Relaxed structures from a DFT study of the aqueous oxidation of the Si-Si bond of SiH2-SiH2 in the ring SiH2(SiH2)5 (a cluster model of amorphous silicon) by HO2⁻; 3 further explicit waters, multistep oxidation

They can include metastable forms and fragments. Learned potentials proposed many of the starting structures.

The reactants' complex (19 H, 5 O and 6 Si atoms, charge -1, singlet), relaxed in B3LYP-D4 in a continuum of water:
30
pbc="F F F"
Si -0.214 2.58 -0.505
Si 1.913 1.669 -0.873
Si 2.002 -0.673 -0.868
Si 0.363 -1.566 -2.284
Si -1.811 -0.783 -1.891
Si -1.902 1.552 -1.762
O -1.862 0.324 1.525
O -0.611 -0.053 0.863
O 1.104 0.633 2.683
O -0.679 -2.571 1.504
O 0.985 -1.979 3.676
H -0.143 4.002 -0.972
H -0.564 2.677 0.937
H 2.355 2.121 -2.226
H 2.891 2.231 0.102
H 3.339 -1.084 -1.391
H 1.891 -1.227 0.503
H 0.39 -3.057 -2.219
H 0.728 -1.192 -3.682
H -2.467 -1.459 -0.747
H -2.606 -1.172 -3.101
H -1.801 2.08 -3.156
H -3.236 1.985 -1.253
H -1.789 1.293 1.583
H 0.662 1.308 3.218
H 0.435 0.392 1.947
H -0.233 -3.088 0.818
H -0.64 -1.602 1.184
H 0.412 -2.312 2.947
H 1.091 -1.028 3.442

The products' complex (19 H, 5 O and 6 Si atoms, charge -1, singlet), relaxed in B3LYP-D4 in a continuum of water:
30
pbc="F F F"
Si 0.705 -2.25 2.142
Si -0.301 -3.465 0.403
Si -0.504 -2.195 -1.566
Si 1.384 -0.824 -1.855
Si -1.701 0.761 1.259
Si -0.673 -0.527 2.948
O 0.174 3.867 0.243
O 1.493 0.316 -0.666
O -1.306 1.804 -2.379
O 2.393 2.93 -1.215
O -0.653 1.356 0.182
H 1.989 -1.691 1.635
H 1.044 -3.187 3.253
H -1.633 -3.967 0.845
H 0.544 -4.655 0.096
H -1.74 -1.371 -1.512
H -0.627 -3.12 -2.73
H 1.356 -0.189 -3.205
H 2.616 -1.656 -1.793
H -2.737 -0.12 0.634
H -2.467 1.85 1.947
H 0.141 0.329 3.862
H -1.729 -1.167 3.789
H -0.485 2.163 -2.745
H -0.192 2.932 0.252
H -0.455 4.376 -0.289
H 2.189 1.98 -1.081
H 1.656 3.378 -0.743
H 0.615 0.71 -0.29
H -1.095 1.633 -1.42

An intermediate (19 H, 5 O and 6 Si atoms, charge -1, singlet), relaxed in B3LYP-D4 in a continuum of water:
30
pbc="F F F"
Si -0.114 3.39 0.922
Si -0.194 3.35 -1.424
Si -0.076 1.113 -2.123
Si -1.819 -0.099 -1.107
Si -1.236 -0.53 1.146
Si -1.684 1.86 1.784
O -0.877 -2.277 0.58
O -0.357 -3.12 1.656
O 0.538 -2.942 -1.591
O 2.303 -2.479 1.793
O 2.888 -1.844 -0.804
H 1.268 2.964 1.3
H -0.245 4.806 1.386
H 0.884 4.17 -2.051
H -1.495 3.907 -1.894
H -0.144 1.02 -3.611
H 1.242 0.547 -1.716
H -2.136 -1.277 -1.969
H -3.026 0.777 -1.147
H -2.228 -1.002 2.161
H 0.163 -0.357 1.643
H -1.606 2.062 3.276
H -3.014 2.471 1.431
H 0.605 -2.872 1.692
H 0.58 -3.909 -1.615
H -0.017 -2.721 -0.79
H 2.374 -1.681 2.339
H 2.566 -2.187 0.882
H 2.804 -0.895 -0.984
H 2.053 -2.242 -1.166

An intermediate (19 H, 5 O and 6 Si atoms, charge -1, singlet), relaxed in B3LYP-D4 in a continuum of water:
30
pbc="F F F"
Si -2.142 -2.457 -0.296
Si -1.895 -1.636 -2.479
Si -0.655 0.36 -2.467
Si 1.315 0.102 -1.211
Si 1.31 -1.178 0.775
Si -0.018 -3.092 0.471
O 0.883 2.904 -0.743
O 0.873 1.634 -0.029
O 2.265 2.248 2.197
O -0.168 2.163 3.637
O -1.523 1.613 1.226
H -3.107 -3.593 -0.242
H -2.677 -1.378 0.584
H -1.184 -2.681 -3.271
H -3.23 -1.443 -3.119
H -1.577 1.441 -2.014
H -0.321 0.666 -3.893
H 1.728 -1.156 -2.037
H 2.502 0.916 -1.636
H 2.706 -1.633 1.058
H 0.828 -0.512 2.017
H 0.589 -3.991 -0.551
H -0.126 -3.878 1.735
H 1.795 2.016 1.35
H 1.785 2.932 -1.113
H 2.586 3.153 2.065
H 0.728 2.227 3.239
H -0.736 1.947 2.864
H -1.866 0.708 1.164
H -0.668 1.597 0.717

A reactant or product on its own (12 H, 1 O and 6 Si atoms, singlet), relaxed in B3LYP-D4 in a continuum of water:
19
pbc="F F F"
O -0.91 -0.098 1.854
Si -0.329 1.433 2.055
Si 0.47 2.298 0.021
Si 1.855 0.737 -1.059
Si 0.586 -0.982 -2.034
Si -0.39 -2.389 -0.428
Si -1.809 -1.192 1.009
H -1.403 2.293 2.619
H 0.779 1.362 3.042
H 1.222 3.552 0.303
H -0.669 2.636 -0.877
H 2.649 1.42 -2.12
H 2.812 0.159 -0.077
H 1.452 -1.787 -2.942
H -0.492 -0.37 -2.859
H -1.169 -3.463 -1.107
H 0.684 -3.035 0.377
H -2.474 -2.088 1.989
H -2.864 -0.485 0.234
